Relaxed structures from a DFT study of a Ga dangling bond (backed by two As and one O) near the interface of Al2O3 on Ga-terminated GaAs(001)

They can include metastable forms and reference structures, such as a clean host or a free molecule. Learned potentials proposed many of the starting structures, and made any amorphous part.

A reaction's end (Al56As48Ga56H3O95, charge +1), relaxed in r2SCAN:
258
Lattice="11.3358 0 0 0 11.3358 0 -0.0466 0.1965 31.2178" pbc="T T T"
O 1.811 4.083 0.205
Ga 8.71 8.553 0.209
Ga 2.675 8.839 0.258
Ga 5.431 0.527 0.404
Ga 5.818 5.55 0.355
Ga 0.204 11.186 0.405
Ga 8.343 3.124 0.584
Ga 2.944 2.916 0.956
As 1.371 7.161 1.486
As 10.005 4.485 1.616
As 7.098 7.255 1.559
As 9.909 10.011 1.741
As 4.227 10.128 1.666
As 7.076 1.533 1.845
As 1.413 1.354 1.91
As 4.424 4.439 1.974
Ga 5.664 8.658 3.033
Ga 0.001 2.965 3.095
Ga 8.525 5.835 3.063
Ga 2.771 5.853 3.075
Ga 0.036 8.537 3.065
Ga 8.505 0.063 3.196
Ga 2.879 0.042 3.29
Ga 5.757 2.962 3.351
As 9.904 1.564 4.527
As 1.417 4.377 4.51
As 9.929 7.198 4.526
As 4.228 7.254 4.477
As 4.261 1.53 4.639
As 7.184 4.437 4.598
As 1.401 9.949 4.568
As 7.058 9.997 4.551
Ga -0.006 0.106 5.927
Ga 5.648 5.823 5.921
Ga 5.675 0.096 6.014
Ga 2.809 2.966 5.988
Ga 8.528 2.96 6.003
Ga 11.326 5.767 5.954
Ga 2.834 8.594 5.99
Ga 8.5 8.592 5.963
As 9.913 10.035 7.35
As 1.391 1.515 7.37
As 7.09 1.54 7.386
As 4.25 4.393 7.353
As 9.929 4.363 7.399
As 1.403 7.181 7.379
As 7.059 7.195 7.375
As 4.235 10.019 7.395
Ga 2.807 0.096 8.803
Ga 8.506 0.106 8.779
Ga 11.31 2.92 8.804
Ga 5.642 2.955 8.787
Ga 2.829 5.782 8.789
Ga 8.469 5.76 8.794
Ga 5.648 8.608 8.809
Ga 11.321 8.619 8.791
As 4.23 1.519 10.188
As 9.893 1.501 10.224
As 1.404 4.35 10.158
As 7.052 4.351 10.226
As 4.214 7.21 10.22
As 9.876 7.202 10.181
As 1.395 10.02 10.238
As 7.084 10.037 10.178
Ga -0.014 5.776 11.547
Ga 5.664 0.097 11.595
Ga 2.777 2.923 11.575
Ga 8.433 2.878 11.639
Ga 5.634 5.8 11.626
Ga 8.462 8.615 11.614
Ga 11.313 0.105 11.663
Ga 2.802 8.602 11.691
As 9.919 4.329 12.921
As 4.167 4.354 12.95
As 1.345 7.136 13.047
As 7.008 7.266 13.043
As 4.279 10.049 13.043
As 1.398 1.547 13.054
As 7.012 1.468 13.1
As 9.895 9.987 13.053
Ga 8.501 5.767 14.237
Ga 2.897 0.169 14.432
Ga 5.498 2.95 14.397
Ga 11.287 2.992 14.438
Ga 2.784 5.701 14.437
Ga -0.019 8.591 14.494
Ga 8.444 11.321 14.494
Ga 5.561 8.615 14.592
As 7 4.448 15.561
As 9.874 1.502 15.795
As 9.837 7.051 15.815
As 1.586 9.975 15.768
As 4.01 7.189 15.878
As 4.12 1.655 15.982
As 1.362 4.322 15.953
As 7.096 9.957 16.082
Ga 8.213 2.896 16.879
Ga 0.215 0.191 16.958
Ga 5.62 5.811 17.025
Ga 5.804 0.39 17.202
Ga 0.152 5.978 17.314
Ga 8.206 8.018 17.336
Ga 2.366 2.719 17.593
Ga 2.634 8.562 17.649
O 6.974 1.782 17.871
O 6.661 7.154 17.938
O 0.895 7.677 17.9
H 5.027 4.75 18.027
O 1.274 1.236 18.18
O 8.674 3.705 18.449
O 11.144 10.407 18.413
O 4.285 8.365 18.637
O 4.767 11.203 18.661
Al 11.099 8.702 18.81
O 11.229 5.09 18.919
O 9.424 7.995 18.857
O 2.802 3.883 18.995
O 2.289 9.975 19.209
Al 7.518 2.437 19.482
Al 5.805 7.605 19.517
Al 1.089 11.283 19.537
Al 9.999 3.882 19.669
Al 3.986 9.729 19.763
Al 5.19 0.768 20.07
O 6.36 3.772 20.081
Al 4.365 4.035 20.065
Al 1.357 4.748 20.11
O 4.912 6.051 20.218
O 6.899 0.735 20.29
O 9.098 2.314 20.304
O 0.307 3.173 20.341
O 1.862 6.59 20.276
O 7.322 6.905 20.394
O 6.041 9.287 20.413
Al 8.868 7.673 20.568
O 11.302 8.602 20.595
O 4.325 2.208 20.659
Al 7.205 5.196 20.8
O 10.864 11.27 20.766
O 9.024 4.923 20.859
O 1.813 0.881 20.988
Al 3.448 6.678 21.022
O 8.713 9.349 21.108
O 3.79 8.432 21.16
Al 7.304 10.475 21.155
O 4.259 10.996 21.16
Al 9.702 1.116 21.329
O 3.073 4.646 21.268
Al 0.563 7.078 21.405
Al 10.375 9.799 21.601
Al 0.857 2.208 21.659
O 0.296 5.297 21.658
Al 3.356 1.152 21.764
O 9.866 7.146 22.055
O 8.534 0.224 22.198
Al 4.977 9.271 22.223
Al 9.977 5.278 22.389
O 6.735 5.209 22.529
O 10.722 1.837 22.604
O 2.1 2.76 22.816
O 6.437 10.317 22.804
O 3.524 6.524 22.914
Al 2.944 4.469 23.024
O 1.028 7.699 23.02
O 5.993 7.866 23.011
O 6.634 2.144 23.177
O 9.007 3.876 23.314
Al 5.366 6.177 23.299
O 3.901 0.862 23.424
O 10.693 9.698 23.36
Al 7.222 3.804 23.505
O 4.601 4.31 23.615
O 3.665 9.402 23.595
Al 7.575 0.33 23.679
Al 10.625 7.647 23.827
Al 2.629 7.893 23.777
Al 9.808 2.461 23.976
O 10.621 5.849 24.029
Al 7.107 8.847 24.054
Al 5.251 1.704 24.151
O 1.414 0.689 24.273
Al 2.997 10.889 24.429
Al 0.294 10.687 24.539
Al 1.501 2.562 24.596
O 1.998 4.443 24.568
O 8.168 10.209 24.579
O 8.727 7.823 24.685
O 8.673 1.416 24.787
O 11.126 3.07 24.947
O 6.284 0.531 25.078
O 5.314 6.23 25.055
O 1.691 9.721 25.063
O 6.818 4.123 25.195
Al 4.996 4.419 25.4
Al 10.872 4.796 25.371
O 4.649 2.617 25.515
O 2.305 7.185 25.473
Al 9.402 9.403 25.531
O 10.971 8.189 25.589
O 6.056 8.912 25.571
O 10.497 10.827 25.909
O 3.916 11.336 25.911
Al 2.237 5.457 26.025
Al 7.597 1.194 26.228
Al 1.301 8.457 26.238
O 9.385 5.092 26.299
Al 5.858 7.295 26.308
Al 5.572 10.486 26.27
O 2.011 2.263 26.356
Al 8.953 7.069 26.478
Al 3.679 1.662 26.569
O 3.753 4.85 26.639
O 0.611 5.221 26.737
Al 7.618 4.52 26.762
O 7.333 6.47 26.82
O 7.901 2.656 27.117
O 8.848 8.887 27.129
O 6.872 11.262 27.321
O 4.629 7.214 27.563
Al 10.483 11.073 27.672
Al 0.867 2.259 27.754
O 6.036 4.491 27.832
O 2.069 8.981 27.78
O 4.816 9.834 27.815
O 10.681 3.125 27.94
O 9.95 6.869 27.969
O 0.68 0.522 28.06
Al 10.422 5.138 28.059
O 4.35 1.559 28.181
Al 4.5 5.523 28.249
O 9.087 0.628 28.311
Al 3.741 8.495 28.362
Al 9.055 2.622 28.465
O 8.582 4.505 28.639
O 10.986 9.65 28.565
Al 9.67 8.441 28.784
Al 4.675 11.205 28.847
Al 7.63 10.951 28.917
Al 1.388 10.303 28.956
O 1.889 2.846 29.072
O 2.982 5.465 29.052
Al 6.957 4.896 29.297
O 2.953 11.301 29.366
Al 3.155 1.74 29.518
O 0.084 5.284 29.582
O 5.645 6.018 29.748
O 8.341 9.518 29.681
Al 1.725 4.576 29.75
O 6.107 11.408 29.902
O 3.621 8.592 30.052
O 8.895 2.334 30.253
H 10.858 0.885 30.456
H 9.558 1.652 30.504
O 9.866 7.638 30.499
O 1.187 10.071 30.744
O 4.054 1.999 30.986
O 7.037 4.366 30.971
Ga 10.981 6.244 31.163

A reaction's end (Al56As48Ga56H3O95, charge +1), relaxed in r2SCAN:
258
Lattice="11.3358 0 0 0 11.3358 0 -0.0466 0.1965 31.2178" pbc="T T T"
Ga 8.627 8.667 0.125
O 1.68 4.024 0.246
Ga 2.618 8.764 0.243
Ga 8.141 2.758 0.259
Ga 5.791 5.522 0.301
Ga 5.267 0.469 0.48
Ga 0.37 11.022 0.726
Ga 2.911 2.932 0.954
As 9.8 4.298 1.375
As 1.25 7.14 1.469
As 7.058 7.27 1.492
As 4.11 10.052 1.703
As 9.813 10.024 1.758
As 6.95 1.469 1.872
As 1.404 1.402 2.009
As 4.377 4.474 1.952
Ga 8.455 5.742 2.923
Ga 11.18 3.005 3.022
Ga 5.612 8.608 3.021
Ga 2.694 5.852 3.054
Ga 11.3 8.507 3.08
Ga 8.42 0.085 3.236
Ga 5.697 2.978 3.332
Ga 2.835 11.322 3.352
As 9.847 1.571 4.525
As 1.331 4.355 4.458
As 9.84 7.117 4.457
As 4.164 7.231 4.472
As 6.997 9.96 4.544
As 4.222 1.52 4.635
As 7.133 4.438 4.572
As 1.321 9.918 4.594
Ga 11.261 0.099 5.933
Ga 5.592 5.804 5.91
Ga 11.272 5.751 5.925
Ga 8.443 8.539 5.93
Ga 5.632 0.08 6.013
Ga 2.736 2.948 5.958
Ga 8.468 2.962 5.993
Ga 2.785 8.572 5.997
As 4.191 4.369 7.329
As 9.852 9.998 7.325
As 1.339 1.501 7.362
As 7.047 1.528 7.379
As 9.882 4.355 7.387
As 1.35 7.156 7.367
As 7.007 7.171 7.368
As 4.188 10.007 7.39
Ga 2.764 0.087 8.798
Ga 8.463 0.084 8.767
Ga 5.592 2.941 8.775
Ga 11.266 2.913 8.797
Ga 8.427 5.748 8.791
Ga 2.786 5.763 8.778
Ga 5.609 8.597 8.804
Ga 11.276 8.604 8.78
As 4.192 1.506 10.184
As 9.856 1.482 10.21
As 1.367 4.336 10.154
As 7.012 4.335 10.214
As 4.176 7.193 10.208
As 9.838 7.189 10.177
As 1.356 10.005 10.227
As 7.046 10.023 10.174
Ga 11.293 5.769 11.546
Ga 5.634 0.088 11.593
Ga 2.749 2.916 11.574
Ga 8.402 2.865 11.629
Ga 5.605 5.791 11.621
Ga 8.433 8.607 11.613
Ga 11.284 0.096 11.658
Ga 2.772 8.592 11.683
As 4.144 4.346 12.948
As 9.892 4.316 12.914
As 1.375 1.536 13.048
As 1.323 7.128 13.045
As 6.982 7.255 13.04
As 4.253 10.037 13.038
As 9.872 9.977 13.049
As 6.989 1.458 13.096
Ga 8.483 5.76 14.235
Ga 2.881 0.163 14.43
Ga 5.483 2.947 14.397
Ga 11.27 2.986 14.434
Ga 2.77 5.699 14.441
Ga 11.302 8.589 14.496
Ga 8.427 11.314 14.494
Ga 5.541 8.609 14.596
As 6.988 4.441 15.565
As 9.865 1.492 15.791
As 9.829 7.042 15.812
As 1.577 9.97 15.768
As 1.351 4.314 15.947
As 3.998 7.185 15.889
As 4.115 1.645 15.979
As 7.082 9.953 16.081
Ga 8.214 2.893 16.878
Ga 0.216 0.193 16.962
Ga 5.617 5.812 17.035
Ga 5.807 0.395 17.213
Ga 0.156 5.979 17.312
Ga 8.205 8.017 17.335
Ga 2.374 2.719 17.591
Ga 2.643 8.575 17.669
O 6.984 1.78 17.875
O 6.663 7.152 17.94
O 0.897 7.682 17.89
H 5.029 4.745 18.031
O 1.282 1.238 18.176
O 8.697 3.697 18.443
O 11.157 10.412 18.417
O 4.31 8.391 18.636
O 4.781 11.224 18.679
Al 11.101 8.705 18.8
O 11.246 5.089 18.915
O 9.424 8.006 18.851
O 2.819 3.884 18.985
O 2.308 9.98 19.205
Al 7.538 2.435 19.488
Al 5.818 7.618 19.527
Al 1.111 11.292 19.542
Al 10.021 3.877 19.664
Al 4.008 9.749 19.775
Al 5.207 0.785 20.095
O 6.383 3.779 20.071
Al 4.383 4.044 20.063
Al 1.38 4.751 20.106
O 4.922 6.062 20.209
O 6.918 0.753 20.309
O 9.125 2.311 20.303
O 0.333 3.17 20.334
O 1.878 6.6 20.264
O 7.34 6.912 20.392
O 6.067 9.304 20.434
Al 8.88 7.687 20.571
O -0.024 8.599 20.58
O 4.349 2.229 20.679
Al 7.228 5.201 20.793
O 10.894 11.283 20.767
O 9.043 4.915 20.852
O 1.853 0.884 20.99
Al 3.463 6.696 21.02
O 8.733 9.366 21.109
O 3.818 8.448 21.156
Al 7.33 10.501 21.191
O 4.279 11.013 21.176
Al 9.734 1.129 21.344
O 3.08 4.655 21.254
Al 0.577 7.075 21.395
O 0.314 5.293 21.649
Al 10.4 9.803 21.582
Al 0.894 2.21 21.652
Al 3.385 1.183 21.807
O 9.887 7.136 22.045
O 8.567 0.244 22.222
Al 5.016 9.28 22.227
Al 9.993 5.263 22.381
O 6.754 5.209 22.514
O 10.767 1.847 22.614
O 2.158 2.745 22.804
O 6.468 10.331 22.836
O 3.539 6.547 22.899
Al 2.969 4.484 23.01
O 1.05 7.687 23.008
O 6.029 7.874 23.023
O 6.676 2.111 23.248
O 9.021 3.858 23.311
Al 5.384 6.187 23.305
O 10.739 9.688 23.324
O 3.98 0.854 23.451
Al 7.23 3.798 23.49
O 4.619 4.365 23.601
O 3.723 9.406 23.597
Al 7.651 0.351 23.743
Al 10.65 7.62 23.811
Al 2.651 7.916 23.773
Al 9.838 2.455 23.993
O 10.634 5.825 24.022
Al 7.129 8.867 24.07
O 1.486 0.692 24.267
Al 5.33 1.632 24.254
Al 3.074 10.894 24.444
O 2.024 4.439 24.549
Al 0.375 10.675 24.458
Al 1.533 2.57 24.593
O 8.233 10.198 24.57
O 8.765 7.813 24.676
O 8.753 1.399 24.839
O 11.154 3.079 24.96
O 1.753 9.696 25.01
O 6.801 4.206 25.142
O 5.284 6.279 25.065
O 6.407 0.506 25.203
Al 4.986 4.454 25.386
Al 10.864 4.8 25.389
O 4.668 2.648 25.507
O 2.324 7.185 25.459
Al 9.478 9.387 25.484
O 11.012 8.166 25.566
O 6.103 8.955 25.61
O 10.611 10.78 25.822
O 3.972 11.387 25.935
Al 2.239 5.463 25.997
Al 1.329 8.464 26.213
O 9.384 5.123 26.328
Al 5.842 7.332 26.323
Al 5.633 10.522 26.349
Al 7.775 1.158 26.404
O 2.018 2.29 26.366
Al 8.961 7.101 26.482
Al 3.696 1.725 26.587
O 3.741 4.863 26.649
Al 7.59 4.574 26.685
O 0.623 5.228 26.734
O 7.335 6.509 26.803
O 7.908 2.786 27.043
O 8.885 8.924 27.092
Al 10.518 11.073 27.546
O 4.597 7.226 27.571
O 6.656 11.498 27.608
Al 0.852 2.301 27.749
O 2.072 9.021 27.749
O 9.056 0.674 27.804
O 6.055 4.534 27.798
O 4.824 9.835 27.839
O 10.668 3.161 27.986
O 9.944 6.915 27.982
O 0.656 0.567 28.066
Al 10.407 5.174 28.082
O 4.346 1.683 28.205
Al 4.516 5.531 28.253
Al 9.003 2.671 28.422
Al 3.737 8.539 28.365
O 11.003 9.708 28.54
Al 9.659 8.539 28.748
Al 4.843 11.321 28.745
O 8.644 4.516 28.768
Al 1.418 10.362 28.912
O 1.841 2.822 29.115
O 3.098 5.318 29.19
Al 7.685 11.45 29.196
Al 6.967 4.886 29.277
O 3.016 11.289 29.28
Al 3.137 1.719 29.514
O 0.116 5.352 29.567
O 5.723 6.084 29.716
O 8.415 9.84 29.706
Al 1.716 4.558 29.793
O 8.326 1.834 29.891
O 3.507 8.456 30.047
O 6.008 11.457 30.076
H 10.518 1.382 30.452
O 9.778 7.718 30.458
H 11.178 1.723 30.58
O 1.186 10.16 30.729
O 6.88 4.222 30.904
O 3.933 1.965 31.045
Ga 10.851 6.25 31.12

A reaction's end (Al56As48Ga56H3O95, charge +1), relaxed in r2SCAN:
258
Lattice="11.3358 0 0 0 11.3358 0 -0.0466 0.1965 31.2178" pbc="T T T"
O 1.823 4.204 0.144
Ga 8.637 8.738 0.176
Ga 8.107 2.753 0.283
Ga 5.175 0.546 0.442
Ga 5.728 5.477 0.397
Ga 0.107 11.291 0.383
Ga 2.517 8.802 0.469
Ga 2.821 2.947 0.925
As 9.77 4.312 1.398
As 7.031 7.272 1.48
As 1.223 7.099 1.585
As 4.119 10.091 1.729
As 9.832 10.106 1.763
As 1.306 1.406 1.926
As 6.888 1.462 1.873
As 4.314 4.413 2.015
Ga 8.418 5.751 2.942
Ga 11.166 2.99 3.036
Ga 5.604 8.605 3.037
Ga 2.671 5.808 3.139
Ga 11.246 8.568 3.089
Ga 8.378 0.058 3.226
Ga 2.743 0.046 3.305
Ga 5.666 2.956 3.376
As 9.793 1.572 4.523
As 1.279 4.338 4.511
As 9.809 7.137 4.463
As 4.141 7.239 4.49
As 4.167 1.504 4.645
As 7.102 4.439 4.587
As 1.292 9.95 4.593
As 6.964 9.961 4.569
Ga 11.22 0.111 5.933
Ga 5.566 5.807 5.926
Ga 11.229 5.765 5.941
Ga 8.414 8.538 5.945
Ga 5.586 0.075 6.022
Ga 2.703 2.937 5.983
Ga 8.442 2.965 6.005
Ga 2.751 8.593 5.996
As 4.164 4.367 7.34
As 9.826 10 7.335
As 1.304 1.494 7.38
As 7.013 1.526 7.381
As 9.852 4.357 7.404
As 1.323 7.167 7.37
As 6.982 7.17 7.386
As 4.158 10.003 7.409
Ga 2.734 0.083 8.811
Ga 8.435 0.085 8.769
Ga 5.569 2.938 8.783
Ga 11.24 2.915 8.807
Ga 8.402 5.746 8.805
Ga 2.76 5.768 8.779
Ga 5.583 8.594 8.815
Ga 11.253 8.607 8.787
As 4.171 1.501 10.192
As 9.833 1.478 10.216
As 1.348 4.336 10.16
As 6.99 4.329 10.226
As 4.155 7.187 10.218
As 9.82 7.186 10.186
As 1.335 9.998 10.241
As 7.026 10.019 10.181
Ga 5.616 0.082 11.599
Ga 2.732 2.915 11.578
Ga 8.383 2.86 11.635
Ga 5.586 5.786 11.628
Ga 11.277 5.766 11.553
Ga 8.416 8.603 11.618
Ga 11.265 0.093 11.661
Ga 2.756 8.586 11.69
As 9.878 4.309 12.919
As 4.132 4.339 12.957
As 6.969 7.247 13.048
As 4.242 10.026 13.047
As 6.976 1.449 13.102
As 1.362 1.53 13.051
As 1.313 7.118 13.052
As 9.86 9.97 13.053
Ga 8.474 5.755 14.24
Ga 2.869 0.156 14.431
Ga 5.476 2.938 14.4
Ga 11.258 2.975 14.434
Ga 2.759 5.689 14.447
Ga 11.297 8.584 14.494
Ga 8.418 11.305 14.495
Ga 5.535 8.599 14.605
As 6.986 4.426 15.57
As 9.86 1.477 15.794
As 9.832 7.034 15.811
As 1.578 9.954 15.769
As 1.345 4.298 15.946
As 3.999 7.161 15.904
As 4.116 1.63 15.983
As 7.082 9.94 16.086
Ga 8.217 2.881 16.882
Ga 0.215 0.176 16.957
Ga 5.626 5.792 17.048
Ga 5.814 0.384 17.213
Ga 0.162 5.971 17.303
Ga 8.218 8.006 17.337
Ga 2.381 2.703 17.579
Ga 2.664 8.553 17.668
O 6.988 1.772 17.887
O 6.684 7.131 17.942
O 0.911 7.666 17.89
H 5.047 4.712 18.049
O 1.292 1.219 18.164
O 8.713 3.685 18.445
O 11.17 10.397 18.424
O 4.342 8.383 18.639
O 4.803 11.203 18.684
Al 11.113 8.688 18.797
O 11.259 5.09 18.914
O 9.437 7.998 18.855
O 2.83 3.87 18.975
O 2.325 9.95 19.2
Al 7.563 2.422 19.494
Al 5.852 7.611 19.526
Al 1.139 11.271 19.524
Al 10.042 3.869 19.659
Al 4.023 9.736 19.776
Al 4.427 4.028 20.025
Al 5.237 0.764 20.095
O 6.417 3.771 20.079
Al 1.406 4.74 20.08
O 4.971 6.06 20.194
O 6.949 0.738 20.318
O 9.157 2.296 20.3
O 0.36 3.161 20.309
O 1.918 6.582 20.257
O 7.377 6.904 20.395
O 6.104 9.291 20.454
Al 8.914 7.678 20.584
O -0.019 8.565 20.582
O 4.383 2.216 20.656
Al 7.261 5.194 20.799
O 10.93 11.269 20.78
O 9.075 4.895 20.863
O 1.893 0.86 20.951
Al 3.51 6.674 21.005
O 8.766 9.357 21.124
O 3.147 4.65 21.228
O 3.848 8.431 21.158
Al 7.366 10.495 21.203
O 4.303 11.001 21.179
Al 9.77 1.12 21.345
Al 0.618 7.054 21.386
Al 0.933 2.184 21.603
O 0.342 5.28 21.639
Al 10.431 9.789 21.589
Al 3.411 1.19 21.801
O 9.897 7.111 22.082
O 8.607 0.246 22.236
Al 5.065 9.266 22.216
Al 10.032 5.241 22.391
O 6.807 5.213 22.525
O 10.818 1.853 22.606
O 2.233 2.696 22.73
O 6.507 10.33 22.845
O 3.599 6.524 22.887
Al 3.064 4.461 22.97
O 1.077 7.669 22.994
O 6.08 7.875 23.044
O 6.732 2.124 23.261
O 9.074 3.85 23.335
Al 5.441 6.189 23.319
O 10.761 9.669 23.333
O 4.032 0.855 23.444
Al 7.279 3.81 23.516
O 4.692 4.342 23.619
O 3.78 9.381 23.584
Al 2.689 7.897 23.735
Al 7.684 0.352 23.754
Al 10.663 7.587 23.81
Al 9.873 2.426 23.992
O 10.683 5.792 24.06
Al 7.159 8.887 24.095
O 1.54 0.66 24.209
Al 5.381 1.629 24.252
O 2.064 4.406 24.44
Al 0.433 10.657 24.428
Al 3.132 10.871 24.413
Al 1.581 2.545 24.505
O 8.282 10.207 24.575
O 8.784 7.826 24.711
O 8.788 1.394 24.855
O 1.799 9.646 24.944
O 11.18 3.025 24.997
O 5.322 6.281 25.079
O 6.436 0.495 25.195
O 6.883 4.253 25.166
Al 5.069 4.437 25.408
Al 10.847 4.754 25.432
O 2.316 7.106 25.406
O 4.776 2.63 25.543
Al 9.537 9.415 25.481
O 11.026 8.128 25.563
O 6.132 8.979 25.646
O 10.712 10.78 25.826
Al 2.298 5.383 25.906
O 3.992 11.368 25.921
Al 1.35 8.414 26.132
O 2.088 2.336 26.24
Al 5.895 7.343 26.32
Al 7.787 1.159 26.41
O 9.432 5.189 26.405
Al 5.642 10.539 26.404
Al 3.71 1.714 26.546
Al 8.999 7.16 26.518
O 3.773 4.83 26.611
O 0.792 4.817 26.714
Al 7.604 4.613 26.758
O 7.375 6.549 26.842
O 7.884 2.802 27.054
O 8.984 9.005 27.113
Al 0.829 2.933 27.444
Al 10.59 11.179 27.528
O 4.667 7.246 27.573
O 6.71 11.471 27.581
O 2.047 8.894 27.653
O 9.085 0.726 27.802
O 5.989 4.574 27.778
O 0.459 1.108 27.917
O 4.739 9.842 27.891
O 9.94 6.986 28.047
O 10.535 3.365 28.088
O 4.232 1.63 28.205
Al 4.428 5.563 28.206
Al 10.149 5.215 28.286
Al 3.675 8.464 28.314
Al 8.96 2.62 28.438
O 11.12 9.868 28.602
O 8.466 4.588 28.776
Al 9.703 8.656 28.795
Al 4.585 11.29 28.835
H 0.274 1.222 28.875
O 1.844 3.087 28.933
O 2.862 5.721 28.93
Al 1.587 9.874 29.221
Al 7.603 11.453 29.201
Al 6.796 4.851 29.321
O 2.749 11.341 29.254
Al 2.929 1.793 29.424
O 0.015 5.439 29.627
Al 1.684 4.767 29.707
O 8.407 9.878 29.713
O 5.492 5.973 29.787
O 8.21 1.846 29.888
O 2.987 8.753 29.905
O 5.878 11.442 30.047
H 10.903 0.979 30.347
O 9.825 7.824 30.504
O 3.797 1.982 30.949
O 6.814 4.211 30.952
O 1.087 10.07 30.953
Ga 10.827 6.322 31.207
